Relaxed structures: Cmcm TiSi2(010) on F-43m InAs(110)

6 cells of TiSi2(010) on 3 of InAs(110), with [001] along [1-1-2]; the film is strained by +4.6% and −0.2% in the plane and −0.8% along its normal. The learned potential PET-MAD placed the film on the substrate, for up to three pairs of terminations. DFT then relaxed up to 6 Å on each side of the interface, with the rest of the substrate held and the rest of the film rigid, and the same atoms of each slab alone.

The interface (33 As, 33 In, 48 Si and 24 Ti atoms), relaxed in r2SCAN+rVV10:
138
Lattice="4.3047 6.0877 0 -8.6093 6.0877 0 0 0 50.4" pbc="T T F"
As -2.147 1.722 7.556
As -6.452 7.81 7.556
As -2.147 7.81 7.556
In 0.003 0.433 8.289
In -4.302 6.521 8.289
In 0.003 6.521 8.289
In -2.143 3.034 9.868
In -6.447 9.122 9.868
In -2.143 9.122 9.868
As -4.296 4.554 9.99
As 0.009 4.554 9.99
As -4.296 10.642 9.99
In 0.003 0.021 12.142
As -2.148 1.553 12.083
In -4.301 6.109 12.142
In 0.003 6.109 12.142
As -6.453 7.641 12.083
As -2.148 7.641 12.083
In -2.152 3.044 14.259
In 2.152 3.044 14.259
As -4.305 4.566 14.259
As 0 4.566 14.259
In -2.152 9.132 14.259
As -4.305 10.653 14.259
In 0 0 16.412
As -2.152 1.522 16.412
In -4.305 6.088 16.412
In 0 6.088 16.412
As -6.457 7.61 16.412
As -2.152 7.61 16.412
In -2.152 3.044 18.564
In 2.152 3.044 18.564
As -4.305 4.566 18.564
As 0 4.566 18.564
In -2.152 9.132 18.564
As -4.305 10.653 18.564
In 0 0 20.716
As -2.152 1.522 20.716
In -4.305 6.088 20.716
In 0 6.088 20.716
As -6.457 7.61 20.716
As -2.152 7.61 20.716
In -2.152 3.044 22.869
In 2.152 3.044 22.869
As -4.305 4.566 22.869
As 0 4.566 22.869
In -2.152 9.132 22.869
As -4.305 10.653 22.869
In 0.008 0.106 24.914
In -0.025 6.019 25.045
In -4.278 6.143 24.968
As 2.093 7.575 24.995
As -6.424 7.659 25.044
As -2.119 7.632 25.058
As -4.324 10.8 27.039
As -0.076 4.387 27.104
As -4.222 4.583 27.077
In -2.184 9.303 27.094
In -6.382 9.195 27.209
In -2.211 2.834 27.258
In -8.309 5.988 29.306
In -0.389 5.67 29.376
In -3.834 5.774 29.383
As 1.709 7.385 29.42
As -6.435 7.908 29.486
As -1.816 9.18 29.732
Ti 0.08 8.339 31.386
Ti 0.813 3.268 31.548
Ti 2.924 6.373 31.579
Ti -4.978 7.384 31.591
Ti -2.806 10.47 31.612
Ti -2.075 5.4 31.66
Si -1.7 2.848 31.954
Si -2.455 7.902 32.008
Si -5.319 9.947 32.03
Si -4.585 4.832 32.104
Si 0.462 5.803 32.09
Si -7.498 6.881 32.134
Si -0.63 4.307 33.629
Si 1.522 7.409 33.573
Si -6.381 8.407 33.627
Si -1.36 9.38 33.609
Si -3.518 6.365 33.654
Si -4.257 11.437 33.654
Ti -0.289 1.799 34.277
Ti -3.161 3.821 34.254
Ti 1.859 4.849 34.263
Ti -6.021 5.85 34.267
Ti -0.999 6.871 34.253
Ti -3.861 8.898 34.254
Si 0.792 3.32 36.211
Si -2.081 5.348 36.216
Si 2.94 6.368 36.205
Si -4.945 7.376 36.212
Si 0.073 8.392 36.205
Si -2.791 10.419 36.206
Si -1.717 2.816 36.26
Si -4.588 4.837 36.263
Si 0.428 5.855 36.261
Si -7.462 6.87 36.266
Si -2.434 7.883 36.262
Si -5.306 9.914 36.257
Ti -0.643 4.335 38.192
Ti -3.513 6.364 38.192
Ti 1.51 7.379 38.192
Ti -6.382 8.393 38.192
Ti -1.36 9.408 38.192
Ti -4.23 11.437 38.192
Si -0.282 1.799 38.802
Si -3.152 3.828 38.802
Si 1.87 4.843 38.802
Si -6.022 5.857 38.802
Si -1 6.872 38.802
Si -3.87 8.901 38.802
Si 0.792 3.321 40.362
Si -2.077 5.35 40.362
Si 2.945 6.365 40.362
Si -4.947 7.38 40.362
Si 0.075 8.394 40.362
Si -2.795 10.424 40.362
Ti -1.718 2.812 40.878
Ti -4.588 4.841 40.878
Ti 0.434 5.856 40.878
Ti -7.458 6.871 40.878
Ti -2.436 7.885 40.878
Ti -5.306 9.915 40.878
Si -0.284 1.799 42.893
Si -3.154 3.828 42.893
Si -0.638 4.334 42.866
Si 1.869 4.843 42.893
Si -6.023 5.857 42.893
Si -3.508 6.363 42.866
Si -1.001 6.872 42.893
Si 1.514 7.378 42.866
Si -6.377 8.393 42.866
Si -3.871 8.901 42.893
Si -1.355 9.407 42.866
Si -4.225 11.437 42.866

The strained slab of Cmcm TiSi2(010) alone (48 Si and 24 Ti atoms), relaxed in r2SCAN+rVV10:
72
Lattice="4.3047 6.0877 0 -8.6093 6.0877 0 0 0 25.6" pbc="T T F"
Ti 0.795 3.325 7.188
Ti -2.074 5.355 7.188
Ti 2.947 6.368 7.187
Ti -4.945 7.382 7.187
Ti 0.077 8.396 7.187
Ti -2.792 10.428 7.187
Si -1.717 2.817 7.387
Si -4.584 4.845 7.391
Si 0.436 5.861 7.393
Si -7.457 6.877 7.388
Si -2.436 7.892 7.385
Si -5.302 9.918 7.387
Si -0.64 4.338 9.093
Si -3.509 6.369 9.092
Si 1.513 7.383 9.093
Si -6.379 8.397 9.092
Si -1.358 9.411 9.092
Si -4.227 11.441 9.092
Ti -0.281 1.802 9.733
Ti -3.151 3.832 9.734
Ti 1.871 4.846 9.734
Ti -6.021 5.86 9.734
Ti -0.999 6.875 9.734
Ti -3.869 8.905 9.734
Si 0.795 3.325 11.684
Si -2.075 5.355 11.684
Si 2.947 6.369 11.684
Si -4.945 7.384 11.684
Si 0.078 8.398 11.684
Si -2.792 10.428 11.684
Si -1.715 2.818 11.751
Si -4.585 4.848 11.751
Si 0.437 5.862 11.751
Si -7.455 6.877 11.751
Si -2.433 7.891 11.751
Si -5.302 9.921 11.751
Ti -0.64 4.341 13.671
Ti -3.51 6.37 13.671
Ti 1.512 7.385 13.671
Ti -6.38 8.399 13.671
Ti -1.357 9.414 13.671
Ti -4.227 11.443 13.671
Si -0.28 1.805 14.281
Si -3.149 3.834 14.281
Si 1.873 4.848 14.281
Si -6.019 5.863 14.281
Si -0.997 6.878 14.281
Si -3.867 8.907 14.281
Si 0.795 3.327 15.841
Si -2.074 5.356 15.841
Si 2.948 6.371 15.841
Si -4.944 7.385 15.841
Si 0.078 8.4 15.841
Si -2.792 10.429 15.841
Ti -1.715 2.818 16.357
Ti -4.585 4.847 16.357
Ti 0.437 5.862 16.357
Ti -7.455 6.877 16.357
Ti -2.433 7.891 16.357
Ti -5.303 9.92 16.357
Si -0.635 4.34 18.345
Si -3.505 6.369 18.345
Si 1.517 7.384 18.345
Si -6.374 8.398 18.345
Si -1.352 9.413 18.345
Si -4.222 11.442 18.345
Si -0.281 1.805 18.372
Si -3.151 3.834 18.372
Si 1.871 4.849 18.372
Si -6.021 5.863 18.372
Si -0.998 6.878 18.372
Si -3.868 8.907 18.372

The interface (33 As, 33 In, 48 Si and 24 Ti atoms), relaxed in r2SCAN+rVV10:
138
Lattice="4.3047 6.0877 0 -8.6093 6.0877 0 0 0 50.4" pbc="T T F"
As -2.147 1.722 7.433
As -6.452 7.81 7.433
As -2.147 7.81 7.433
In 0.003 0.433 8.165
In -4.302 6.521 8.165
In 0.003 6.521 8.165
In -2.143 3.034 9.744
In -6.447 9.122 9.744
In -2.143 9.122 9.744
As -4.296 4.554 9.867
As 0.009 4.554 9.867
As -4.296 10.642 9.867
In 0.003 0.021 12.019
As -2.148 1.553 11.96
In -4.301 6.109 12.019
In 0.003 6.109 12.019
As -6.453 7.641 11.96
As -2.148 7.641 11.96
In -2.152 3.044 14.136
In 2.152 3.044 14.136
As -4.305 4.566 14.136
As 0 4.566 14.136
In -2.152 9.132 14.136
As -4.305 10.653 14.136
In 0 0 16.288
As -2.152 1.522 16.288
In -4.305 6.088 16.288
In 0 6.088 16.288
As -6.457 7.61 16.288
As -2.152 7.61 16.288
In -2.152 3.044 18.441
In 2.152 3.044 18.441
As -4.305 4.566 18.441
As 0 4.566 18.441
In -2.152 9.132 18.441
As -4.305 10.653 18.441
In 0 0 20.593
As -2.152 1.522 20.593
In -4.305 6.088 20.593
In 0 6.088 20.593
As -6.457 7.61 20.593
As -2.152 7.61 20.593
In -2.152 3.044 22.745
In 2.152 3.044 22.745
As -4.305 4.566 22.745
As 0 4.566 22.745
In -2.152 9.132 22.745
As -4.305 10.653 22.745
In -0.067 6.042 24.91
In -8.585 6.119 24.878
In -4.309 6.101 24.862
As 2.116 7.535 24.879
As -6.438 7.648 24.942
As -2.173 7.605 24.878
As -4.363 4.488 26.919
In -2.256 2.933 27.043
As -0.074 4.453 27.032
In 2.21 3.136 27.083
In -2.183 9.054 27.071
As -4.237 10.747 27.062
In -0.33 5.974 29.132
As -2.456 7.622 29.223
In -4.211 5.584 29.273
In -8.239 5.898 29.342
As 1.664 7.924 29.597
As -6.251 8.743 29.729
Si 0.866 3.759 31.245
Si 3.049 6.77 31.232
Si -4.79 7.721 31.288
Si 0.134 8.876 31.256
Si -2.62 10.775 31.336
Si -1.974 5.77 31.461
Ti -7.356 7.268 31.785
Ti -5.203 10.281 31.831
Ti -1.647 3.185 31.875
Ti 0.564 6.299 31.878
Ti -2.312 8.273 31.883
Ti -4.482 5.228 31.951
Si -6.253 8.807 33.75
Si -0.169 2.199 33.818
Si -0.531 4.741 33.791
Si 1.98 5.251 33.83
Si -5.933 6.269 33.846
Si -3.39 6.772 33.836
Si 1.628 7.807 33.804
Si -3.753 9.313 33.844
Si -1.249 9.804 33.83
Si -4.122 11.829 33.76
Si -3.02 4.227 33.874
Si -0.879 7.271 33.863
Ti 0.91 3.714 35.796
Ti -1.958 5.752 35.834
Ti 3.054 6.77 35.804
Ti -4.843 7.785 35.816
Ti 0.192 8.79 35.837
Ti -2.688 10.828 35.815
Si -1.606 3.215 36.408
Si -4.476 5.244 36.408
Si 0.546 6.259 36.408
Si -7.346 7.274 36.408
Si -2.324 8.288 36.408
Si -5.194 10.318 36.408
Si -0.53 4.736 37.931
Si -3.399 6.766 37.931
Si 1.623 7.78 37.931
Si -6.269 8.795 37.931
Si -1.247 9.809 37.931
Si -4.117 11.839 37.931
Ti -0.169 2.199 38.512
Ti -3.039 4.229 38.512
Ti 1.983 5.243 38.512
Ti -5.909 6.258 38.512
Ti -0.886 7.273 38.512
Ti -3.756 9.302 38.512
Si -1.603 3.217 40.539
Si 0.909 3.725 40.483
Si -4.472 5.246 40.539
Si -1.961 5.754 40.483
Si 0.55 6.261 40.539
Si 3.062 6.769 40.483
Si -7.342 7.275 40.539
Si -4.83 7.783 40.483
Si -2.32 8.29 40.539
Si 0.192 8.798 40.483
Si -5.19 10.319 40.539
Si -2.678 10.827 40.483
Ti -0.53 4.731 42.468
Ti -3.4 6.76 42.468
Ti 1.622 7.775 42.468
Ti -6.27 8.79 42.468
Ti -1.248 9.804 42.468
Ti -4.118 11.833 42.468
Si -0.17 2.193 43.002
Si -3.04 4.222 43.002
Si 1.982 5.237 43.002
Si -5.91 6.251 43.002
Si -0.888 7.266 43.002
Si -3.757 9.295 43.002

The strained slab of Cmcm TiSi2(010) alone (48 Si and 24 Ti atoms), relaxed in r2SCAN+rVV10:
72
Lattice="4.3047 6.0877 0 -8.6093 6.0877 0 0 0 25.6" pbc="T T F"
Si 0.878 3.651 7.058
Si -1.991 5.681 7.058
Si 3.031 6.695 7.058
Si -4.861 7.71 7.058
Si 0.161 8.724 7.058
Si -2.709 10.754 7.058
Ti -1.633 3.144 7.476
Ti -4.503 5.173 7.476
Ti 0.519 6.188 7.476
Ti -7.372 7.203 7.476
Ti -2.35 8.217 7.476
Ti -5.22 10.246 7.476
Si -0.557 4.666 9.431
Si -3.427 6.695 9.431
Si 1.595 7.71 9.431
Si -6.297 8.725 9.431
Si -1.275 9.739 9.431
Si -4.144 11.768 9.431
Si -0.198 2.13 9.457
Si -3.068 4.159 9.457
Si 1.954 5.173 9.457
Si -5.938 6.188 9.457
Si -0.916 7.203 9.457
Si -3.785 9.232 9.457
Ti 0.878 3.652 11.421
Ti -1.992 5.681 11.421
Ti 3.03 6.696 11.421
Ti -4.862 7.71 11.421
Ti 0.16 8.725 11.421
Ti -2.71 10.754 11.421
Si -1.634 3.145 12.041
Si -4.504 5.174 12.041
Si 0.518 6.189 12.041
Si -7.374 7.203 12.041
Si -2.351 8.218 12.041
Si -5.221 10.247 12.041
Si -0.557 4.666 13.564
Si -3.427 6.695 13.564
Si 1.595 7.71 13.564
Si -6.297 8.724 13.564
Si -1.275 9.739 13.564
Si -4.144 11.768 13.564
Ti -0.197 2.129 14.146
Ti -3.066 4.158 14.146
Ti 1.956 5.173 14.146
Ti -5.936 6.187 14.146
Ti -0.914 7.202 14.146
Ti -3.784 9.231 14.146
Si 0.882 3.654 16.116
Si -1.988 5.684 16.116
Si 3.034 6.698 16.116
Si -4.858 7.713 16.116
Si 0.164 8.727 16.116
Si -2.706 10.757 16.116
Si -1.63 3.146 16.173
Si -4.5 5.176 16.173
Si 0.522 6.19 16.173
Si -7.37 7.205 16.173
Si -2.348 8.219 16.173
Si -5.218 10.249 16.173
Ti -0.558 4.661 18.102
Ti -3.428 6.69 18.102
Ti 1.594 7.704 18.102
Ti -6.298 8.719 18.102
Ti -1.276 9.734 18.102
Ti -4.145 11.763 18.102
Si -0.198 2.122 18.635
Si -3.068 4.151 18.635
Si 1.954 5.166 18.635
Si -5.937 6.181 18.635
Si -0.915 7.195 18.635
Si -3.785 9.224 18.635

The interface (33 As, 33 In, 48 Si and 24 Ti atoms), relaxed in r2SCAN+rVV10:
138
Lattice="4.3047 6.0877 0 -8.6093 6.0877 0 0 0 50.4" pbc="T T F"
As -2.147 1.722 7.583
As -6.452 7.81 7.583
As -2.147 7.81 7.583
In 0.003 0.433 8.315
In -4.302 6.521 8.315
In 0.003 6.521 8.315
In -2.143 3.034 9.894
In -6.447 9.122 9.894
In -2.143 9.122 9.894
As -4.296 4.554 10.017
As 0.009 4.554 10.017
As -4.296 10.642 10.017
As -2.148 1.553 12.11
As -6.453 7.641 12.11
As -2.148 7.641 12.11
In 0.003 0.021 12.169
In -4.301 6.109 12.169
In 0.003 6.109 12.169
In -2.152 3.044 14.286
In 2.152 3.044 14.286
As -4.305 4.566 14.286
As 0 4.566 14.286
In -2.152 9.132 14.286
As -4.305 10.653 14.286
In 0 0 16.438
As -2.152 1.522 16.438
In -4.305 6.088 16.438
In 0 6.088 16.438
As -6.457 7.61 16.438
As -2.152 7.61 16.438
In -2.152 3.044 18.59
In 2.152 3.044 18.59
As -4.305 4.566 18.59
As 0 4.566 18.59
In -2.152 9.132 18.59
As -4.305 10.653 18.59
In 0 0 20.743
As -2.152 1.522 20.743
In -4.305 6.088 20.743
In 0 6.088 20.743
As -6.457 7.61 20.743
As -2.152 7.61 20.743
In -2.152 3.044 22.895
In 2.152 3.044 22.895
As -4.305 4.566 22.895
As 0 4.566 22.895
In -2.152 9.132 22.895
As -4.305 10.653 22.895
In 0.027 0.05 24.985
As -2.13 1.516 25.011
In -4.354 6.102 25.028
In 0.01 6.097 25.038
As -2.182 7.573 25.032
As -6.46 7.682 25.108
As -4.346 4.339 26.981
In -2.063 3.08 27.106
In -2.317 9.131 27.144
As -4.348 10.761 27.147
As 0.023 4.66 27.242
In 2.167 3.125 27.296
In -0.073 6.372 29.246
As -6.177 7.396 29.208
As -2.496 7.513 29.206
As -2.084 1.66 29.316
In -4.282 5.533 29.255
In -8.487 6.084 29.357
Si -2.44 2.906 31.439
Si -3.049 8.078 31.507
Si -3.579 10.588 31.543
Si -5.812 7.63 31.592
Si 2.453 4.071 31.656
Si -5.361 4.894 31.692
Si 0.04 3.446 31.816
Si -2.866 5.353 31.783
Si -0.293 5.926 31.779
Si -0.57 8.573 31.834
Si 0.322 1.006 31.91
Si 2.141 6.47 31.964
Ti -1.816 7.029 33.65
Ti -4.682 9.08 33.587
Ti -6.803 6.026 33.663
Ti -1.124 1.952 33.801
Ti -3.976 4.033 33.796
Ti 1.062 4.982 33.831
Si 1.416 2.458 34.323
Si -1.468 4.497 34.302
Si 3.576 5.511 34.313
Si -4.321 6.557 34.295
Si 0.674 7.559 34.303
Si -2.173 9.579 34.286
Si 0.35 0.936 35.892
Si -2.53 2.975 35.878
Si 2.515 3.98 35.881
Si -5.411 5.02 35.856
Si -0.381 6.021 35.873
Si -3.239 8.054 35.86
Ti -0.01 3.481 36.453
Ti -2.88 5.51 36.453
Ti 2.143 6.525 36.453
Ti -5.749 7.539 36.453
Ti -0.727 8.554 36.453
Ti -3.597 10.583 36.453
Si -1.086 1.959 38.415
Si 1.424 2.465 38.447
Si -3.955 3.988 38.415
Si -1.446 4.494 38.447
Si 1.067 5.003 38.415
Si 3.576 5.509 38.447
Si -6.825 6.017 38.415
Si -4.316 6.523 38.447
Si -1.803 7.032 38.415
Si 0.706 7.538 38.447
Si -4.673 9.061 38.415
Si -2.163 9.567 38.447
Ti 0.346 0.939 40.386
Ti -2.524 2.968 40.386
Ti 2.498 3.983 40.386
Ti -5.394 4.997 40.386
Ti -0.372 6.012 40.386
Ti -3.241 8.041 40.386
Si -0.013 3.479 41.005
Si -2.882 5.508 41.005
Si 2.14 6.523 41.005
Si -5.752 7.537 41.005
Si -0.73 8.552 41.005
Si -3.6 10.581 41.005
Si -1.087 1.956 42.713
Si -3.957 3.985 42.713
Si 1.065 5 42.713
Si -6.827 6.015 42.713
Si -1.805 7.029 42.713
Si -4.674 9.059 42.713
Ti 1.423 2.463 42.905
Ti -1.446 4.492 42.905
Ti 3.576 5.506 42.905
Ti -4.316 6.521 42.905
Ti 0.706 7.536 42.905
Ti -2.164 9.565 42.905

The strained slab of Cmcm TiSi2(010) alone (48 Si and 24 Ti atoms), relaxed in r2SCAN+rVV10:
72
Lattice="4.3047 6.0877 0 -8.6093 6.0877 0 0 0 25.6" pbc="T T F"
Si 0.326 0.949 7.12
Si -2.547 2.981 7.121
Si 2.477 3.995 7.122
Si -5.415 5.008 7.122
Si -0.392 6.023 7.121
Si -3.263 8.053 7.12
Si -0.032 3.488 7.165
Si -2.905 5.516 7.166
Si 2.118 6.53 7.165
Si -5.773 7.545 7.166
Si -0.752 8.562 7.166
Si -3.62 10.589 7.166
Ti -1.11 1.965 9.214
Ti -3.98 3.994 9.216
Ti 1.042 5.009 9.217
Ti -6.85 6.024 9.216
Ti -1.828 7.038 9.215
Ti -4.698 9.067 9.215
Si 1.401 2.472 9.7
Si -1.469 4.502 9.699
Si 3.553 5.516 9.699
Si -4.339 6.531 9.7
Si 0.683 7.545 9.7
Si -2.187 9.575 9.699
Si 0.324 0.951 11.302
Si -2.545 2.98 11.302
Si 2.477 3.994 11.302
Si -5.415 5.009 11.302
Si -0.393 6.024 11.302
Si -3.263 8.053 11.302
Ti -0.034 3.487 11.925
Ti -2.904 5.516 11.925
Ti 2.118 6.531 11.925
Ti -5.774 7.546 11.925
Ti -0.752 8.56 11.925
Ti -3.621 10.59 11.925
Si -1.11 1.965 13.887
Si 1.399 2.471 13.919
Si -3.98 3.994 13.887
Si -1.47 4.501 13.919
Si 1.042 5.009 13.887
Si 3.552 5.515 13.919
Si -6.85 6.024 13.887
Si -4.34 6.53 13.919
Si -1.828 7.038 13.887
Si 0.682 7.545 13.919
Si -4.697 9.068 13.887
Si -2.188 9.574 13.919
Ti 0.321 0.945 15.858
Ti -2.548 2.975 15.858
Ti 2.474 3.989 15.858
Ti -5.418 5.004 15.858
Ti -0.396 6.019 15.858
Ti -3.266 8.048 15.858
Si -0.037 3.486 16.477
Si -2.907 5.515 16.477
Si 2.115 6.529 16.477
Si -5.777 7.544 16.477
Si -0.754 8.559 16.477
Si -3.624 10.588 16.477
Si -1.111 1.963 18.185
Si -3.981 3.992 18.185
Si 1.041 5.007 18.185
Si -6.851 6.021 18.185
Si -1.829 7.036 18.185
Si -4.699 9.065 18.185
Ti 1.399 2.469 18.377
Ti -1.471 4.498 18.377
Ti 3.551 5.513 18.377
Ti -4.341 6.528 18.377
Ti 0.681 7.542 18.377
Ti -2.188 9.572 18.377
